Relaxed structures from a DFT study of an O vacancy holding one H in amorphous In-Ga-Zn oxide (In:Ga:Zn = 1:1:4)

They can include metastable forms and reference structures, such as a clean host or a free molecule. Learned potentials proposed many of the starting structures, and made any amorphous part.

A periodic cell (Ga12HIn12O83Zn48, charge -1), relaxed in HSE06:
156
Lattice="12.5209 0 0 0 12.5209 0 0 0 12.5209" pbc="T T T"
O 5.911 4.458 0.145
Zn 11.978 7.993 0.232
Zn 11.177 2.074 0.279
Ga 7.445 7.677 0.275
O 8.703 9.013 0.302
Zn 7.693 10.63 0.26
O 3.006 3.643 0.384
O 5.242 1.1 0.643
In 9.862 5.316 0.601
O 5.863 8.522 0.668
Ga 3.617 1.911 0.764
O 8.406 3.847 0.875
O 0.37 2.694 1.142
In 2.013 9.399 1.083
O 0.771 5.47 1.17
In 1.09 0.51 1.36
O 8.23 6.539 1.542
O 12.456 8.732 1.915
In 9.245 0.024 1.993
In 6.661 4.822 2.042
O 7.439 11.316 2.035
O 10.918 11.345 2
Zn 6.239 0.395 2.107
O 10.397 1.789 2.055
Zn 2.22 6.293 2.117
O 1.881 11.204 2.09
Ga 12.426 4.203 2.186
O 3.029 8.009 2.222
O 2.798 1.401 2.345
O 10.735 4.899 2.483
Zn 8.863 2.904 2.575
In 5.026 8.4 2.598
Ga 11.356 9.819 2.826
H 2.894 5.058 2.898
O 7.831 1.243 2.958
O 5.497 6.332 3.042
Zn 8.663 7.72 3.025
O 5.141 3.526 3.235
Zn 3.323 11.657 3.296
O 0.384 0.679 3.524
O 7.997 4.303 3.622
O 6.884 8.586 3.564
O 9.723 9.283 3.637
Zn 7.849 10.237 3.587
O 4.964 0.257 3.651
Zn 11.384 1.851 3.844
Zn 1.797 2.181 3.763
O 0.366 3.496 3.855
Zn 4.205 5.101 4.009
Ga 4.896 2.023 4.198
Zn 9.726 5.214 4.173
O 4.402 10.053 4.184
O 12.253 10.066 4.459
Zn 6.652 6.925 4.638
O 8.679 6.771 4.746
Ga 0.527 11.749 4.689
Zn 8.229 0.997 4.897
O 9.857 2.122 4.909
Zn 0.417 8.042 4.897
In 0.457 5.347 4.992
Zn 5.624 11.408 4.99
O 7.568 11.431 5.042
O 2.329 11.655 5.121
O 3.241 2.097 5.246
Zn 6.96 4.02 5.253
O 6.365 2.152 5.357
O 2.747 4.935 5.449
Zn 10.427 9.294 5.469
O 5.646 5.49 5.63
Zn 3.121 9.844 5.739
O 10.94 4.944 5.758
O 1.913 8.39 6.075
O 12.11 12.47 6.093
O 11.472 7.96 6.303
Zn 3.19 0.372 6.395
Zn 9.923 3.36 6.382
Ga 2.613 3.407 6.454
Zn 8.39 6.385 6.63
Zn 2.564 6.589 6.554
O 5.111 0.019 6.684
O 8.198 4.429 6.691
O 8.15 0.664 6.929
O 0.833 3.073 6.896
Zn 8.108 11.195 6.918
Ga 6.405 1.311 7.018
O 6.854 7.607 7
O 9.966 10.37 7.099
O 0.875 5.869 7.312
Ga 5.577 6.299 7.3
Zn 0.37 1.293 7.387
In 11.267 6.204 7.475
Ga 11.529 11.381 7.486
O 3.998 7.062 7.649
O 3.522 10.386 7.681
Zn 0.724 8.386 7.831
O 2.194 0.672 8.037
O 0.328 10.288 7.962
O 9.752 2.765 8.234
O 3.155 3.577 8.2
O 9.344 6.75 8.246
O 6.728 10.642 8.162
Zn 9.609 0.89 8.304
O 6.267 2.521 8.311
Zn 7.867 3.587 8.437
Zn 10.104 8.701 8.44
Zn 4.976 11.486 8.436
Zn 1.933 11.24 8.502
O 11.592 0.37 8.619
Zn 6.863 8.718 8.584
Zn 3.72 8.683 8.683
In 1.07 4.269 8.762
Zn 4.979 3.823 8.931
O 6.082 5.457 8.875
O 11.537 4.851 9.083
O 11.724 7.785 9.074
O 1.963 8.417 9.429
O 8.633 9.075 9.65
O 8.964 12.193 9.602
Zn 8.281 6.138 9.731
In 2.946 1.706 9.872
O 5.316 8.612 9.85
Zn 7.708 10.819 9.885
O 4.33 0.035 10
In 10.389 3.514 10.117
O 1.017 2.586 10.211
O 8.433 4.266 10.247
O 1.314 11.457 10.348
Zn 11.881 6.345 10.42
Zn 5.529 6.725 10.426
Zn 12.499 0.498 10.451
Zn 0.657 9.549 10.505
O 4.382 3.069 10.604
O 1.157 5.457 10.582
Zn 2.299 7.066 10.839
O 10.443 1.671 11.013
Ga 8.899 0.686 11.104
O 3.928 6.109 11.238
O 7.315 6.838 11.193
Zn 9.745 8.698 11.228
Zn 5.761 0.492 11.346
O 7.356 1.6 11.254
O 6.472 11.074 11.366
Zn 2.974 11.695 11.396
O 11.43 9.658 11.504
Zn 5.159 9.552 11.62
Zn 7.343 3.443 11.783
Ga 4.282 4.436 11.866
O 10.628 6.881 11.873
O 11.235 4.091 12.002
O 1.258 8.238 12.041
O 2.541 0.952 12.088
In 1.023 3.956 12.057
O 3.51 10.173 12.333
O 12.21 0.263 12.392
Zn 11.073 11.214 12.516
O 9.208 12.025 12.479

A periodic cell (Ga12HIn12O83Zn48, charge +1), relaxed in r2SCAN:
156
Lattice="12.5209 0 0 0 12.5209 0 0 0 12.5209" pbc="T T T"
O 5.918 4.444 0.118
Ga 7.29 7.608 0.104
Zn 11.04 11.204 0.069
Zn 11.182 2.069 0.27
Zn 7.628 10.591 0.28
O 2.998 3.695 0.414
O 8.63 8.916 0.415
O 5.258 1.107 0.608
In 9.767 5.262 0.559
O 5.807 8.557 0.591
Ga 3.646 1.943 0.722
Zn 12.268 7.328 0.674
O 8.38 3.752 0.921
O 0.363 2.782 1.153
O 0.761 5.631 1.222
In 1.948 9.415 1.183
In 1.119 0.547 1.327
O 8.107 6.466 1.389
In 9.22 0.024 2.007
O 10.381 1.806 2.034
In 6.641 4.803 2.024
O 12.486 8.717 1.982
O 10.927 11.359 2.024
Zn 6.244 0.389 2.065
Zn 2.419 6.241 2.082
O 3.086 7.98 2.129
O 1.876 11.257 2.129
O 7.422 11.294 2.061
Ga 12.396 4.286 2.181
O 2.847 1.43 2.317
Zn 8.652 8.076 2.322
O 10.738 5.04 2.471
In 5.051 8.461 2.573
Zn 8.847 2.904 2.677
Ga 11.415 9.848 2.887
O 7.801 1.249 2.987
H 2.837 5.024 2.999
O 5.481 6.355 3.008
O 5.15 3.569 3.239
Zn 3.369 11.737 3.24
O 6.999 8.556 3.403
O 0.432 0.819 3.479
O 9.736 9.194 3.466
O 5.003 0.28 3.634
Zn 7.846 10.242 3.647
Zn 1.867 2.275 3.697
O 7.99 4.396 3.662
Zn 11.347 1.795 3.798
O 0.406 3.573 3.817
Zn 4.223 5.151 4.032
Zn 9.703 5.297 4.134
O 4.499 10.099 4.068
Ga 4.95 2.039 4.174
O 12.265 10.31 4.449
Zn 6.776 6.89 4.458
Ga 0.593 11.915 4.651
O 9.818 2.2 4.808
Zn 8.23 0.963 4.904
O 8.72 6.828 4.904
Zn 5.667 11.44 4.966
Zn 9.941 8.305 5.14
O 7.605 11.426 5.079
O 2.39 11.708 5.078
O 3.29 2.116 5.225
Zn 6.93 4.031 5.274
O 6.376 2.164 5.38
O 2.648 4.915 5.468
In 0.418 4.683 5.553
O 5.618 5.53 5.582
O 2.134 8.324 5.554
Zn 3.239 9.864 5.614
Zn 0.385 8.954 5.654
O 10.892 4.952 5.774
O 12.107 0.075 6.053
O 11.399 7.892 6.181
Zn 3.231 0.365 6.384
Zn 9.83 3.328 6.355
Zn 2.492 6.695 6.433
Ga 2.796 3.37 6.502
O 8.159 4.376 6.747
Zn 8.197 6.319 6.737
O 5.135 12.51 6.672
O 8.192 0.665 6.914
O 0.914 3.088 6.885
Ga 6.43 1.276 7.028
Zn 8.154 11.161 6.964
O 6.759 7.64 7.058
O 9.939 10.339 7.242
O 0.819 5.935 7.28
Ga 5.466 6.334 7.26
Ga 11.502 11.32 7.299
Zn 0.367 1.286 7.431
O 0.458 10.206 7.429
In 11.164 6.285 7.526
O 3.517 10.36 7.593
O 3.846 6.977 7.714
O 2.191 0.688 8.002
O 9.828 2.705 8.2
O 3.215 3.615 8.24
O 6.745 10.628 8.196
Zn 9.643 0.816 8.304
O 9.251 6.81 8.256
O 6.284 2.446 8.362
Zn 0.589 8.515 8.353
Zn 1.927 11.219 8.401
Zn 4.986 11.442 8.424
Zn 7.907 3.454 8.485
Zn 9.936 8.824 8.541
O 11.613 0.219 8.585
Zn 3.695 8.69 8.625
Zn 6.863 8.705 8.671
In 1.16 4.417 8.827
O 6.054 5.456 8.812
Zn 5.056 3.795 8.986
O 11.557 4.902 9.083
O 11.557 7.791 9.13
O 2.004 8.517 9.585
O 8.946 12.178 9.614
Zn 8.191 6.05 9.661
O 5.237 8.632 9.836
In 2.923 1.709 9.863
O 8.563 9.037 9.873
Zn 7.695 10.813 9.947
O 4.305 0.009 9.97
In 10.454 3.477 10.083
O 1.089 2.763 10.177
O 1.296 11.412 10.23
O 8.467 4.213 10.253
Zn 5.412 6.721 10.294
Zn 12.26 0.165 10.445
Zn 11.808 6.357 10.512
O 4.398 3.037 10.633
O 1.121 5.581 10.645
Zn 0.712 9.619 10.855
O 10.471 1.622 10.995
Zn 2.319 7.128 10.973
Ga 8.891 0.668 11.117
O 7.188 6.754 11.073
O 7.344 1.587 11.217
O 3.899 6.107 11.246
Zn 5.749 0.484 11.304
O 11.36 9.929 11.264
Zn 2.953 11.718 11.345
Zn 9.882 8.711 11.398
O 6.41 11.063 11.396
Zn 5.042 9.581 11.586
Zn 7.329 3.395 11.793
Ga 4.287 4.438 11.856
In 1.033 3.954 12.023
O 11.236 4.105 11.989
O 10.698 6.912 12.039
O 2.533 0.983 12.057
O 1.177 8.19 12.146
O 3.356 10.153 12.274
O 12.213 0.261 12.392
O 9.157 11.994 12.499

A periodic cell (Ga12HIn12O83Zn48, charge +1), relaxed in HSE06:
156
Lattice="12.5209 0 0 0 12.5209 0 0 0 12.5209" pbc="T T T"
O 5.909 4.431 0.133
Ga 7.294 7.607 0.094
Zn 11.037 11.216 0.085
Zn 11.188 2.077 0.267
Zn 7.631 10.593 0.287
O 2.994 3.685 0.395
O 8.627 8.914 0.404
O 5.242 1.096 0.614
In 9.783 5.268 0.569
O 5.821 8.558 0.597
Ga 3.638 1.938 0.717
Zn 12.281 7.342 0.686
O 8.388 3.778 0.91
O 0.357 2.801 1.145
O 0.769 5.644 1.237
In 1.968 9.419 1.189
In 1.127 0.544 1.327
O 8.112 6.47 1.374
In 9.214 0.032 1.995
O 10.371 1.806 2.023
In 6.647 4.818 2.015
O 12.496 8.745 1.981
O 10.897 11.358 2.039
Zn 6.237 0.388 2.074
Zn 2.424 6.265 2.084
O 3.102 8.002 2.147
O 1.889 11.263 2.108
O 7.432 11.299 2.063
Ga 12.405 4.3 2.178
O 2.827 1.444 2.303
Zn 8.644 8.09 2.306
O 10.746 5.047 2.468
Zn 8.827 2.897 2.648
In 5.066 8.46 2.567
Ga 11.415 9.856 2.89
O 7.807 1.241 2.98
H 2.849 5.034 2.995
O 5.498 6.363 2.995
O 5.163 3.569 3.253
Zn 3.365 11.715 3.259
O 7 8.565 3.402
O 0.428 0.814 3.48
O 9.747 9.178 3.466
O 4.989 0.29 3.634
O 7.987 4.39 3.643
Zn 7.863 10.246 3.646
Zn 1.857 2.275 3.694
Zn 11.341 1.807 3.773
O 0.4 3.584 3.813
Zn 4.243 5.154 4.025
Zn 9.701 5.279 4.133
O 4.502 10.098 4.075
Ga 4.943 2.042 4.183
O 12.264 10.321 4.445
Zn 6.781 6.901 4.456
Ga 0.587 11.923 4.66
O 9.827 2.19 4.817
Zn 8.237 0.968 4.904
O 8.719 6.812 4.9
Zn 5.666 11.454 4.966
Zn 9.951 8.27 5.128
O 7.602 11.426 5.076
O 2.381 11.706 5.084
O 3.286 2.12 5.231
Zn 6.925 4.029 5.255
O 6.374 2.159 5.377
O 2.622 4.909 5.457
In 0.406 4.661 5.562
O 5.627 5.545 5.575
O 2.112 8.321 5.566
Zn 3.231 9.85 5.616
Zn 0.367 8.962 5.652
O 10.896 4.952 5.781
O 12.114 0.066 6.07
O 11.393 7.888 6.202
Zn 3.231 0.367 6.385
Zn 9.827 3.325 6.361
Zn 2.478 6.682 6.425
Ga 2.778 3.376 6.496
O 8.151 4.365 6.733
Zn 8.201 6.305 6.736
O 5.135 12.517 6.675
O 8.187 0.666 6.917
O 0.908 3.078 6.882
Ga 6.433 1.278 7.022
Zn 8.153 11.168 6.96
O 6.77 7.635 7.061
O 0.811 5.908 7.281
Ga 5.467 6.346 7.251
O 9.941 10.352 7.256
Ga 11.505 11.317 7.311
Zn 0.376 1.274 7.444
O 0.449 10.199 7.442
In 11.172 6.272 7.536
O 3.516 10.361 7.598
O 3.851 6.998 7.676
O 2.2 0.689 8.014
O 9.823 2.706 8.209
O 3.199 3.636 8.223
O 9.262 6.789 8.248
O 6.748 10.632 8.2
Zn 9.646 0.818 8.311
O 6.278 2.449 8.349
Zn 0.574 8.508 8.362
Zn 1.924 11.217 8.401
Zn 4.985 11.445 8.421
Zn 7.904 3.45 8.474
Zn 9.935 8.806 8.524
O 11.615 0.21 8.595
Zn 3.682 8.685 8.625
Zn 6.848 8.714 8.668
In 1.158 4.408 8.831
O 6.033 5.461 8.799
Zn 5.041 3.792 8.962
O 11.56 4.883 9.083
O 11.551 7.772 9.138
O 1.993 8.501 9.586
O 8.937 12.197 9.625
Zn 8.185 6.053 9.66
O 5.227 8.63 9.834
In 2.931 1.707 9.876
O 8.574 9.03 9.865
Zn 7.714 10.807 9.941
O 4.304 0.015 9.976
In 10.438 3.482 10.086
O 1.115 2.768 10.178
O 8.463 4.216 10.24
O 1.303 11.397 10.235
Zn 5.403 6.718 10.287
Zn 12.273 0.136 10.453
Zn 11.803 6.33 10.52
O 4.388 3.05 10.618
O 1.12 5.564 10.647
Zn 0.722 9.607 10.871
O 10.458 1.641 11.005
Zn 2.313 7.114 10.975
Ga 8.888 0.679 11.125
O 7.179 6.762 11.065
O 7.345 1.589 11.239
Zn 5.756 0.477 11.316
O 3.901 6.102 11.257
O 11.374 9.932 11.291
Zn 2.957 11.716 11.343
Zn 9.894 8.712 11.395
O 6.425 11.057 11.393
Zn 5.05 9.583 11.591
Zn 7.335 3.405 11.792
Ga 4.289 4.433 11.855
In 1.037 3.947 12.017
O 11.235 4.125 11.974
O 2.529 0.978 12.055
O 10.709 6.911 12.054
O 1.2 8.191 12.167
O 3.361 10.154 12.277
O 12.219 0.266 12.403
O 9.157 12.003 12.501

A periodic cell (Ga12HIn12O83Zn48, charge +1), relaxed in r2SCAN:
156
Lattice="12.5209 0 0 0 12.5209 0 0 0 12.5209" pbc="T T T"
O 9.2 11.955 0.002
O 5.936 4.41 0.055
Zn 11.045 11.14 0.069
Ga 7.209 7.499 0.166
Zn 11.184 2.021 0.261
Zn 11.944 7.923 0.318
Zn 7.677 10.579 0.303
O 3.049 3.592 0.386
O 8.539 8.842 0.417
O 5.283 1.061 0.636
In 9.775 5.201 0.569
O 5.664 8.36 0.63
Ga 3.653 1.865 0.768
O 8.37 3.686 0.892
O 0.385 2.65 1.085
In 2.095 9.411 1.21
In 1.089 0.498 1.341
O 0.753 5.455 1.27
O 8.082 6.388 1.423
O 10.425 1.738 2.042
In 6.601 4.703 1.999
O 10.968 11.246 2.037
Zn 6.292 0.378 2.104
Ga 12.369 4.115 2.143
O 12.469 8.499 2.089
O 7.459 11.262 2.083
In 9.285 12.478 2.063
O 1.869 11.215 2.157
Zn 8.631 8.026 2.323
O 2.839 1.35 2.352
O 10.669 4.81 2.474
Zn 8.891 2.868 2.637
Zn 1.178 6.862 2.552
O 2.825 8.037 2.616
In 4.944 8.357 2.635
Ga 11.435 9.761 2.944
O 7.86 1.207 3.012
O 5.413 6.28 3.004
O 5.031 3.538 3.174
Zn 3.37 11.78 3.251
O 6.953 8.489 3.377
O 0.411 0.748 3.476
O 9.732 9.129 3.467
O 7.944 4.32 3.638
O 5.021 0.292 3.653
Zn 1.829 2.223 3.716
Zn 7.772 10.176 3.67
Zn 11.402 1.868 3.842
O 0.346 3.463 3.827
Zn 4.329 5.112 4.138
Zn 9.685 5.178 4.147
O 4.526 10.099 4.101
Ga 4.906 2.05 4.197
H 2.311 8.302 4.347
Zn 6.81 6.815 4.412
O 12.344 10.252 4.452
In 0.356 5.457 4.737
Ga 0.627 11.886 4.663
Zn 8.281 0.967 4.931
O 9.852 2.189 4.853
O 8.73 6.744 4.864
Zn 5.691 11.476 4.985
Zn 9.934 8.207 5.116
O 7.626 11.391 5.09
O 2.432 11.741 5.108
O 3.239 2.16 5.235
O 2.693 5.013 5.219
Zn 7.033 3.979 5.333
O 2.178 8.411 5.326
O 6.358 2.165 5.371
O 5.747 5.509 5.596
O 11.004 4.97 5.716
Zn 3.365 9.985 5.707
Zn 0.336 8.979 5.79
O 12.217 0.013 6.12
Zn 2.538 6.644 6.347
O 11.34 7.918 6.256
Zn 3.208 0.466 6.427
Zn 10.041 3.339 6.383
Ga 2.58 3.525 6.359
O 5.115 0.01 6.688
O 8.294 4.35 6.745
Zn 8.277 6.291 6.747
O 8.188 0.652 6.931
Ga 6.432 1.281 7.025
O 0.851 3.183 6.962
O 6.89 7.647 7.05
Zn 8.199 11.143 6.967
Ga 5.532 6.4 7.222
O 9.996 10.371 7.273
Zn 0.391 1.365 7.445
O 3.966 7.284 7.365
Ga 11.598 11.276 7.365
In 11.259 6.193 7.478
O 0.953 6.291 7.453
O 0.501 10.05 7.513
O 3.524 10.362 7.629
O 3.22 3.986 8.004
O 2.202 0.674 8.079
O 9.897 2.655 8.203
O 6.753 10.638 8.188
Zn 9.678 0.772 8.307
O 6.301 2.491 8.328
O 9.358 6.748 8.264
Zn 0.769 8.132 8.356
Zn 1.916 11.188 8.423
Zn 5.001 11.46 8.433
Zn 7.966 3.426 8.455
Zn 10.045 8.76 8.455
O 11.678 0.204 8.612
Zn 3.745 8.694 8.677
Zn 6.9 8.703 8.652
Zn 4.985 3.812 8.832
In 1.222 4.437 8.8
O 6.017 5.489 8.768
O 11.618 4.866 9.057
O 11.613 7.816 9.223
O 9.028 12.127 9.641
Zn 8.278 6.036 9.677
O 2.09 8.498 9.666
O 5.295 8.595 9.844
O 8.609 9.045 9.763
Zn 7.712 10.812 9.921
In 2.9 1.626 9.972
O 4.319 12.459 10.022
In 10.508 3.449 10.074
O 1.13 2.775 10.209
O 8.503 4.181 10.228
Zn 5.46 6.67 10.297
O 1.284 11.346 10.264
Zn 12.308 0.227 10.452
O 4.356 3.046 10.496
Zn 11.791 6.3 10.502
O 1.12 5.595 10.659
Zn 0.702 9.545 10.78
O 10.497 1.591 10.997
Ga 8.923 0.631 11.134
O 7.244 6.772 11.059
Zn 2.346 7.085 11.065
O 7.359 1.522 11.206
O 3.923 6.045 11.193
Zn 5.769 0.411 11.345
Zn 9.686 8.6 11.306
O 6.464 10.999 11.408
Zn 2.963 11.619 11.362
Zn 5.124 9.508 11.603
O 11.401 9.55 11.65
Zn 7.354 3.35 11.745
Ga 4.292 4.37 11.81
O 11.243 4.071 11.984
O 10.57 6.847 11.96
O 2.553 0.882 12.09
In 1.074 4.002 12.07
O 1.262 8.23 12.225
O 12.214 0.153 12.376
O 3.505 10.15 12.376

A periodic cell (Ga12HIn12O83Zn48, charge +1), relaxed in HSE06:
156
Lattice="12.5209 0 0 0 12.5209 0 0 0 12.5209" pbc="T T T"
O 9.205 11.963 0.002
O 5.929 4.389 0.078
Zn 11.046 11.147 0.086
Ga 7.214 7.499 0.161
Zn 11.19 2.028 0.256
Zn 11.945 7.949 0.323
Zn 7.686 10.58 0.308
O 3.049 3.581 0.372
O 8.54 8.838 0.411
O 5.271 1.048 0.642
In 9.79 5.211 0.579
O 5.68 8.368 0.64
Ga 3.649 1.859 0.763
O 8.382 3.713 0.883
O 0.383 2.657 1.074
In 2.124 9.415 1.201
In 1.096 0.499 1.34
O 0.781 5.445 1.266
O 8.081 6.392 1.417
O 10.416 1.738 2.032
In 6.601 4.721 2
In 9.283 12.484 2.049
Zn 6.288 0.374 2.114
Ga 12.38 4.124 2.131
O 12.456 8.497 2.103
O 1.882 11.217 2.126
O 10.937 11.235 2.051
O 7.471 11.267 2.083
O 2.823 1.357 2.339
Zn 8.618 8.036 2.317
O 10.687 4.827 2.468
Zn 1.186 6.874 2.532
Zn 8.869 2.858 2.607
O 2.842 8.05 2.601
In 4.953 8.351 2.63
O 7.869 1.195 3.007
O 5.418 6.287 3.001
Ga 11.427 9.76 2.952
O 5.038 3.541 3.187
Zn 3.364 11.763 3.263
O 6.947 8.499 3.382
O 0.408 0.738 3.472
O 9.733 9.117 3.476
O 7.939 4.309 3.62
O 5.009 0.303 3.652
Zn 1.821 2.215 3.716
Zn 7.79 10.181 3.668
Zn 11.4 1.882 3.817
O 0.34 3.463 3.812
Zn 4.333 5.114 4.138
Zn 9.677 5.161 4.141
O 4.524 10.102 4.106
Ga 4.898 2.055 4.203
H 2.299 8.303 4.35
Zn 6.806 6.831 4.42
O 12.341 10.26 4.45
In 0.33 5.452 4.724
Ga 0.62 11.891 4.672
Zn 8.291 0.968 4.932
O 9.865 2.176 4.864
O 8.725 6.727 4.86
Zn 5.688 11.489 4.983
Zn 9.938 8.173 5.11
O 7.621 11.391 5.088
O 2.423 11.742 5.111
O 3.231 2.168 5.239
O 2.686 5.016 5.213
Zn 7.024 3.981 5.318
O 2.16 8.41 5.321
O 6.351 2.164 5.369
O 5.749 5.52 5.592
O 11.001 4.973 5.725
Zn 3.353 9.975 5.707
Zn 0.318 8.983 5.789
O 12.228 0.005 6.136
O 11.331 7.914 6.276
Zn 3.21 0.469 6.427
Zn 10.033 3.334 6.388
Ga 2.566 3.536 6.354
Zn 2.524 6.637 6.351
O 5.117 0.018 6.69
O 8.283 4.338 6.733
Zn 8.276 6.275 6.748
O 8.182 0.655 6.933
Ga 6.433 1.287 7.018
O 0.851 3.177 6.971
O 6.895 7.639 7.048
Zn 8.197 11.149 6.962
Ga 5.525 6.412 7.213
O 3.966 7.302 7.334
O 9.999 10.385 7.286
Ga 11.602 11.274 7.376
Zn 0.405 1.355 7.459
In 11.266 6.182 7.488
O 0.947 6.286 7.466
O 0.494 10.042 7.52
O 3.524 10.363 7.633
O 3.205 4.008 7.99
O 2.215 0.675 8.09
O 9.887 2.658 8.215
O 6.758 10.64 8.191
Zn 9.683 0.774 8.311
O 6.291 2.494 8.315
O 9.366 6.728 8.255
Zn 7.958 3.423 8.449
Zn 0.754 8.12 8.374
Zn 10.048 8.748 8.443
Zn 1.914 11.186 8.422
Zn 5.002 11.462 8.429
O 11.682 0.197 8.62
Zn 6.893 8.709 8.645
Zn 3.736 8.686 8.673
Zn 4.97 3.816 8.816
In 1.219 4.426 8.803
O 5.99 5.499 8.754
O 11.62 4.85 9.058
O 11.603 7.8 9.236
O 9.02 12.143 9.649
Zn 8.286 6.045 9.685
O 2.086 8.481 9.671
O 5.289 8.591 9.837
O 8.617 9.032 9.758
Zn 7.733 10.803 9.914
In 2.915 1.629 9.982
O 4.325 12.469 10.025
In 10.491 3.454 10.078
O 1.158 2.778 10.21
O 8.499 4.186 10.218
Zn 5.454 6.668 10.292
O 1.29 11.336 10.267
Zn 12.326 0.213 10.458
O 4.347 3.064 10.487
Zn 11.791 6.277 10.51
O 1.125 5.577 10.659
Zn 0.717 9.539 10.792
O 10.491 1.606 11.001
Ga 8.925 0.639 11.139
O 7.238 6.772 11.059
Zn 2.34 7.071 11.075
O 7.366 1.524 11.228
O 3.933 6.05 11.224
Zn 9.7 8.6 11.306
Zn 5.782 0.404 11.356
O 6.482 10.994 11.405
Zn 2.973 11.623 11.354
Zn 5.138 9.509 11.602
Zn 7.361 3.359 11.748
O 11.408 9.56 11.658
Ga 4.295 4.37 11.816
O 11.24 4.088 11.973
O 10.579 6.847 11.974
O 2.553 0.881 12.084
In 1.083 3.994 12.065
O 1.271 8.236 12.244
O 12.221 0.154 12.385
O 3.509 10.145 12.358

A periodic cell (Ga12HIn12O83Zn48, charge +1), relaxed in r2SCAN:
156
Lattice="12.5209 0 0 0 12.5209 0 0 0 12.5209" pbc="T T T"
O 5.941 4.398 0.087
Ga 7.205 7.565 0.114
Zn 11.063 11.118 0.082
Zn 11.155 2.06 0.276
Zn 7.621 10.576 0.258
O 3.015 3.631 0.393
O 8.568 8.885 0.373
O 5.239 1.048 0.618
In 9.868 5.367 0.566
Zn 11.927 7.922 0.559
O 5.726 8.513 0.618
Ga 3.641 1.897 0.744
O 8.46 3.812 0.879
O 0.368 2.642 1.132
O 0.822 5.351 1.214
In 2.004 9.512 1.219
In 1.087 0.544 1.34
H 10.729 7.098 1.268
O 8.036 6.451 1.389
Zn 2.007 6.686 1.485
In 9.197 0.013 1.97
O 10.388 1.754 2.037
In 6.647 4.778 1.988
O 7.418 11.277 2.041
O 10.915 11.389 2.038
Zn 6.244 0.372 2.077
O 0.102 8.909 2.075
Ga 12.382 4.129 2.185
Zn 8.712 8.063 2.245
O 1.935 11.319 2.158
O 2.867 1.398 2.345
O 3.026 8.001 2.265
O 10.694 4.761 2.521
Zn 8.895 2.932 2.606
In 5.031 8.41 2.618
Ga 11.417 9.926 2.946
O 7.801 1.266 2.955
O 5.417 6.305 3.012
O 5.055 3.546 3.187
Zn 3.373 11.78 3.314
O 7.004 8.511 3.378
O 9.736 9.201 3.433
O 0.422 0.814 3.5
O 7.942 4.364 3.639
Zn 7.827 10.21 3.629
O 5.032 0.251 3.671
Zn 1.892 2.221 3.724
Zn 11.307 1.728 3.832
O 0.483 3.534 3.819
Zn 4.341 5.111 4.134
Zn 9.688 5.217 4.145
Ga 4.963 2.026 4.163
O 4.442 10.042 4.19
Zn 6.811 6.837 4.423
O 12.214 10.42 4.512
Ga 0.6 11.983 4.736
O 9.801 2.211 4.826
Zn 8.222 0.965 4.873
O 8.706 6.748 4.913
Zn 5.655 11.395 5.024
Zn 9.894 8.227 5.056
O 7.593 11.4 5.061
O 2.388 11.734 5.15
O 3.321 2.107 5.237
Zn 6.992 4.013 5.304
O 2.701 4.955 5.275
O 6.379 2.17 5.374
In 0.378 4.66 5.503
O 5.69 5.524 5.602
Zn 0.241 9.08 5.702
Zn 3.195 9.876 5.74
O 10.88 4.927 5.777
O 12.085 0.175 6.089
O 11.369 7.851 6.072
O 1.955 8.434 6.15
Zn 9.836 3.309 6.404
Ga 2.809 3.432 6.416
Zn 2.546 6.628 6.396
Zn 3.253 0.395 6.455
O 5.148 12.516 6.702
O 0.957 3.089 6.813
O 8.186 4.398 6.763
Zn 8.25 6.334 6.821
O 8.203 0.647 6.885
Zn 8.164 11.142 6.946
Ga 6.46 1.28 7.03
O 6.814 7.63 7.111
O 0.871 5.873 7.191
O 9.966 10.392 7.233
Ga 5.515 6.331 7.276
Ga 11.488 11.414 7.346
Zn 0.383 1.339 7.472
In 11.239 6.302 7.485
O 0.419 10.301 7.486
O 3.897 7.042 7.632
O 3.508 10.395 7.689
O 2.194 0.706 8.062
O 3.202 3.749 8.138
Zn 0.907 8.451 8.098
O 9.803 2.735 8.239
O 6.75 10.613 8.185
Zn 9.601 0.868 8.309
O 9.376 6.858 8.268
O 6.318 2.43 8.377
Zn 1.89 11.241 8.448
Zn 7.838 3.627 8.532
Zn 10.081 8.829 8.46
Zn 5.012 11.445 8.46
O 11.619 0.307 8.624
Zn 3.745 8.694 8.657
Zn 6.924 8.678 8.725
In 1.18 4.37 8.796
O 5.993 5.361 8.773
Zn 5.004 3.725 8.928
O 11.606 4.859 9.001
O 11.796 7.871 8.995
O 8.985 12.182 9.611
O 2.037 8.492 9.657
O 5.266 8.579 9.847
O 8.66 9.119 9.77
In 2.905 1.649 9.936
Zn 7.697 10.845 9.915
Zn 8.686 6.206 9.99
O 4.301 12.494 10.014
In 10.469 3.512 10.1
O 1.073 2.712 10.169
Zn 5.472 6.618 10.237
O 8.491 4.25 10.268
O 1.219 11.343 10.278
Zn 11.865 6.386 10.389
Zn 12.286 0.272 10.459
O 4.363 3.004 10.59
O 1.129 5.549 10.603
Zn 0.721 9.483 10.792
Zn 2.355 7.053 10.946
O 10.485 1.636 11.01
O 7.207 6.854 11.005
Ga 8.923 0.655 11.124
Zn 5.764 0.461 11.323
O 7.373 1.553 11.298
O 3.947 6.069 11.255
O 10.177 6.643 11.303
Zn 9.735 8.608 11.316
Zn 2.915 11.672 11.342
O 6.408 11.028 11.372
Zn 5.047 9.53 11.571
O 11.489 9.456 11.734
Zn 7.417 3.407 11.779
Ga 4.302 4.382 11.844
In 1.027 3.924 12.03
O 11.287 4.087 12.015
O 2.516 0.93 12.075
O 3.329 10.087 12.224
O 12.201 0.159 12.383
O 1.273 7.946 12.377
O 9.202 11.916 12.459
